Relaxed structures: Pm-3m SrHg(110) on F-43m BAs(110)

3 cells of SrHg(110) on 4 of BAs(110), with [1-11] along [1-10]; the film is strained by −1.1% and −1.1% in the plane and +1.0% along its normal. The learned potential PET-MAD placed the film on the substrate, for up to three pairs of terminations. DFT then relaxed up to 6 Å on each side of the interface, with the rest of the substrate held and the rest of the film rigid, and the same atoms of each slab alone.

The interface (56 As, 56 B, 15 Hg and 15 Sr atoms), relaxed in r2SCAN+rVV10:
142
Lattice="6.7606 0 0 0 9.5609 0 0 0 50.4" pbc="T T F"
As 3.377 1.116 7.369
As 6.757 1.116 7.369
As 3.377 5.897 7.369
As 6.757 5.897 7.369
B 1.687 2.119 7.896
B 5.068 2.119 7.896
B 1.687 6.899 7.896
B 5.068 6.899 7.896
As 1.69 3.611 9.21
As 5.07 3.611 9.21
B 3.379 4.776 9.195
B 6.76 4.776 9.195
As 1.69 8.392 9.21
As 5.07 8.392 9.21
B 3.379 9.556 9.195
B 6.76 9.556 9.195
As 0.003 1.188 10.896
As 3.383 1.188 10.896
B 1.693 2.383 10.913
B 5.073 2.383 10.913
As 0.003 5.969 10.896
As 3.383 5.969 10.896
B 1.693 7.164 10.913
B 5.073 7.164 10.913
B 0 0 12.588
B 3.38 0 12.588
As 1.69 3.585 12.588
As 5.07 3.585 12.588
B 0 4.78 12.588
B 3.38 4.78 12.588
As 1.69 8.366 12.588
As 5.07 8.366 12.588
As 0 1.195 14.279
As 3.38 1.195 14.279
B 1.69 2.39 14.279
B 5.07 2.39 14.279
As 0 5.976 14.279
As 3.38 5.976 14.279
B 1.69 7.171 14.279
B 5.07 7.171 14.279
B 0 0 15.969
B 3.38 0 15.969
As 1.69 3.585 15.969
As 5.07 3.585 15.969
B 0 4.78 15.969
B 3.38 4.78 15.969
As 1.69 8.366 15.969
As 5.07 8.366 15.969
As 0 1.195 17.659
As 3.38 1.195 17.659
B 1.69 2.39 17.659
B 5.07 2.39 17.659
As 0 5.976 17.659
As 3.38 5.976 17.659
B 1.69 7.171 17.659
B 5.07 7.171 17.659
B 0 0 19.349
B 3.38 0 19.349
As 1.69 3.585 19.349
As 5.07 3.585 19.349
B 0 4.78 19.349
B 3.38 4.78 19.349
As 1.69 8.366 19.349
As 5.07 8.366 19.349
As 0 1.195 21.039
As 3.38 1.195 21.039
B 1.69 2.39 21.039
B 5.07 2.39 21.039
As 0 5.976 21.039
As 3.38 5.976 21.039
B 1.69 7.171 21.039
B 5.07 7.171 21.039
B 0 0 22.729
B 3.38 0 22.729
As 1.69 3.585 22.729
As 5.07 3.585 22.729
B 0 4.78 22.729
B 3.38 4.78 22.729
As 1.69 8.366 22.729
As 5.07 8.366 22.729
As 0 1.195 24.419
As 3.38 1.195 24.419
B 1.69 2.39 24.419
B 5.07 2.39 24.419
As 0 5.976 24.419
As 3.38 5.976 24.419
B 1.69 7.171 24.419
B 5.07 7.171 24.419
B 0.001 0 26.115
As 1.68 3.57 26.122
As 5.074 3.583 26.111
B 0.005 4.774 26.12
B 3.37 4.759 26.096
As 1.69 8.374 26.104
As 5.075 8.366 26.093
B 3.383 9.557 26.101
B 5.06 7.119 27.712
As 3.383 1.203 27.802
B 1.692 2.36 27.808
B 5.067 2.378 27.782
As 0.011 5.983 27.843
As 3.375 5.961 27.778
B 1.694 7.172 27.767
As 6.746 1.172 27.851
As 4.968 8.263 29.413
B 3.398 9.538 29.416
As 1.753 3.571 29.524
As 5.112 3.576 29.469
B 0.044 4.707 29.465
B 3.405 4.827 29.467
As 1.697 8.349 29.505
B 6.655 9.452 29.486
Hg 5.041 0.906 31.32
Hg 3.121 6.561 31.25
Sr 1.612 0.917 31.62
Sr 6.516 7.114 31.648
Hg 0.294 3.982 31.976
Sr 3.744 3.715 32.071
Sr 3.89 8.576 34.35
Sr 6.127 2.161 34.599
Sr 1.624 5.401 34.64
Hg 5.039 5.472 34.639
Hg 0.554 8.602 34.592
Hg 2.666 2.114 34.723
Sr 1.628 0.598 37.381
Hg 5.009 0.598 37.381
Hg 0.501 3.785 37.381
Sr 3.882 3.785 37.381
Hg 2.755 6.972 37.381
Sr 6.135 6.972 37.381
Sr 6.136 2.189 40.149
Sr 1.629 5.376 40.149
Sr 3.883 8.563 40.149
Hg 2.759 2.191 40.254
Hg 5.012 5.378 40.254
Hg 0.505 8.565 40.254
Hg 5.006 0.59 42.841
Hg 0.499 3.777 42.841
Hg 2.753 6.964 42.841
Sr 1.628 0.593 43.045
Sr 3.882 3.78 43.045
Sr 6.135 6.967 43.045

The strained slab of Pm-3m SrHg(110) alone (15 Hg and 15 Sr atoms), relaxed in r2SCAN+rVV10:
30
Lattice="6.7606 0 0 0 9.5609 0 0 0 25.6" pbc="T T F"
Sr 1.621 0.569 7.126
Sr 3.872 3.757 7.126
Sr 6.131 6.941 7.126
Hg 5.002 0.569 7.399
Hg 0.491 3.752 7.398
Hg 2.753 6.946 7.397
Hg 2.749 2.164 9.942
Hg 5.001 5.352 9.94
Hg 0.496 8.539 9.94
Sr 6.128 2.165 10.059
Sr 1.621 5.352 10.056
Sr 3.876 8.539 10.059
Sr 1.619 0.573 12.813
Hg 5 0.573 12.813
Hg 0.493 3.76 12.813
Sr 3.873 3.76 12.813
Hg 2.746 6.947 12.813
Sr 6.126 6.947 12.813
Sr 6.127 2.165 15.581
Sr 1.62 5.352 15.581
Sr 3.874 8.539 15.581
Hg 2.75 2.167 15.686
Hg 5.003 5.354 15.686
Hg 0.496 8.541 15.686
Hg 4.997 0.566 18.274
Hg 0.49 3.752 18.274
Hg 2.744 6.939 18.274
Sr 1.619 0.569 18.477
Sr 3.873 3.756 18.477
Sr 6.126 6.943 18.477
